Relaxed structures: I-43d Th3Sb4(110) on Pm-3m Ca3BiN(110)

1 cell of Th3Sb4(110) on 2 of Ca3BiN(110), with [1-1-1] along [1-11]; the film is strained by +3.4% and +3.4% in the plane and −2.4% along its normal. The learned potential PET-MAD placed the film on the substrate, for up to three pairs of terminations. DFT then relaxed up to 6 Å on each side of the interface, with the rest of the substrate held and the rest of the film rigid, and the same atoms of each slab alone.

The interface (14 Bi, 42 Ca, 14 N, 28 Sb and 21 Th atoms), relaxed in r2SCAN+rVV10:
119
Lattice="4.8769 6.897 0 -4.8769 6.897 0 0 0 60.48" pbc="T T F"
Ca -2.442 5.337 6.699
Ca 2.435 5.337 6.699
Ca 0.001 3.282 8.017
Ca 0.001 10.179 8.017
N -2.442 3.603 8.057
N 2.435 3.603 8.057
Bi -0.002 6.813 8.051
Bi -0.002 13.71 8.051
Ca -2.437 8.52 9.581
Ca 2.44 8.52 9.581
Ca -2.437 5.089 9.889
Ca 2.439 5.089 9.889
Ca 0.001 0.014 11.472
Bi -0.003 3.398 11.487
N -2.44 6.902 11.489
Ca 0.001 6.911 11.472
N 2.436 6.902 11.489
Bi -0.003 10.295 11.487
Ca -2.438 5.173 13.179
Ca 2.438 5.173 13.179
Ca -2.438 8.621 13.179
Ca 2.438 8.621 13.179
Bi 0 0 14.904
N -2.438 3.448 14.904
Ca 0 3.449 14.904
N 2.438 3.448 14.904
Bi 0 6.897 14.904
Ca 0 10.345 14.904
Ca -2.438 5.173 16.628
Ca 2.438 5.173 16.628
Ca -2.438 8.621 16.628
Ca 2.438 8.621 16.628
Ca 0 0 18.352
Bi 0 3.449 18.352
N -2.438 6.897 18.352
Ca 0 6.897 18.352
N 2.438 6.897 18.352
Bi 0 10.345 18.352
Ca -2.438 5.173 20.076
Ca 2.438 5.173 20.076
Ca -2.438 8.621 20.076
Ca 2.438 8.621 20.076
Bi 0 0 21.801
N -2.438 3.448 21.801
Ca 0 3.449 21.801
N 2.438 3.448 21.801
Bi 0 6.897 21.801
Ca 0 10.345 21.801
Ca -2.438 5.173 23.525
Ca 2.438 5.173 23.525
Ca -2.438 8.621 23.525
Ca 2.438 8.621 23.525
Ca 0.003 0.032 25.22
Ca -0.005 6.88 25.222
N 2.433 6.917 25.205
Bi -0.04 3.434 25.258
N -2.442 6.855 25.285
Bi 0.038 10.336 25.273
Ca 2.479 5.135 26.833
Ca -2.466 5.215 26.97
Ca 2.377 8.522 26.968
Ca -2.366 8.559 27.079
N 2.45 3.535 28.476
Ca 0.122 3.304 28.621
Bi 0.055 6.888 28.616
Bi 4.808 6.895 28.612
Ca -0.122 10.303 28.893
N 2.41 10.045 29.121
Ca 2.182 5.013 30.11
Th 2.674 8.646 30.687
Ca -2.01 5.656 30.768
Sb -0.152 12.516 31.77
Sb 0.085 3.519 31.969
Sb -0.949 7.252 33.353
Th 2.012 5.78 33.473
Th -3.974 7.925 33.902
Sb 2.607 8.583 34.46
Sb 0.132 11.76 34.627
Th -1.546 4.705 35.359
Sb 1.561 3.668 35.671
Th -0.379 8.955 36.092
Sb -3.259 7.182 36.867
Th 3.252 6.303 37.008
Sb 0.039 6.151 37.805
Sb 2.477 9.6 37.832
Th 0.815 2.852 38.629
Sb -0.849 10.604 38.848
Th -2.807 5.476 39.475
Sb 4.047 7.162 40.021
Th 0.854 8.064 40.27
Sb 0.115 4.845 41.08
Sb -2.322 8.293 41.065
Th -1.588 11.518 41.878
Sb 1.604 10.611 42.124
Th -0.369 2.028 42.667
Sb 1.59 7.155 43.297
Th -1.625 6.303 43.515
Sb -2.4 9.6 44.34
Sb 0.039 13.048 44.312
Th 0.815 9.749 45.136
Sb -0.849 3.707 45.356
Th 2.07 5.476 45.982
Sb -0.83 7.162 46.528
Th -4.023 8.064 46.777
Sb 2.555 8.293 47.572
Sb 0.115 11.742 47.587
Th -1.588 4.621 48.385
Sb 1.604 3.714 48.632
Th -0.374 8.953 49.218
Sb -3.278 7.281 49.817
Th 3.373 6.253 50.054
Sb 0.153 6.095 50.647
Sb 2.539 9.569 50.733
Th 0.679 3.024 51.713
Sb -0.962 10.324 52.095
Th -3.187 5.357 52.25
Th 1.091 7.875 52.944
Sb 4.196 7.288 53.136
Sb -0.473 5.26 53.835

The strained slab of I-43d Th3Sb4(110) alone (28 Sb and 21 Th atoms), relaxed in r2SCAN+rVV10:
49
Lattice="4.8769 6.897 0 -4.8769 6.897 0 0 0 35.84" pbc="T T F"
Sb -0.465 12.725 6.544
Sb -0.713 3.755 7.457
Th 0.994 10.088 7.491
Th 1.809 5.604 8.235
Sb -0.937 7.565 8.382
Th 0.674 1.062 8.809
Sb 2.464 8.351 9.727
Sb 0.055 11.799 9.84
Th -1.549 4.765 10.499
Sb 1.574 3.74 10.719
Th -0.41 8.982 11.272
Sb -3.288 7.253 11.887
Th 3.264 6.368 12.132
Sb 0.052 6.216 12.929
Sb 2.489 9.666 12.956
Th 0.827 2.917 13.753
Sb -0.837 10.67 13.972
Th -2.794 5.541 14.598
Sb 4.059 7.227 15.145
Th 0.866 8.129 15.394
Sb 0.127 4.91 16.204
Sb -2.309 8.358 16.189
Th 3.301 4.686 17.002
Sb 1.616 10.676 17.248
Th -0.356 2.094 17.791
Sb 1.602 7.221 18.421
Th -1.613 6.368 18.639
Sb 0.052 13.113 19.436
Sb -2.388 9.666 19.463
Th 0.827 9.814 20.26
Sb -0.837 3.773 20.48
Th 2.083 5.541 21.106
Sb -0.818 7.227 21.652
Th 0.867 1.232 21.901
Sb 2.568 8.358 22.696
Sb 0.127 11.807 22.711
Th -1.576 4.686 23.509
Sb 1.616 3.78 23.755
Th -0.361 9.019 24.342
Sb -3.265 7.346 24.941
Th 3.386 6.319 25.178
Sb 0.166 6.16 25.771
Sb 2.551 9.634 25.857
Th 0.692 3.089 26.837
Sb -0.95 10.39 27.218
Th -3.174 5.422 27.374
Th 1.103 7.94 28.068
Sb 4.208 7.353 28.26
Sb -0.461 5.326 28.959
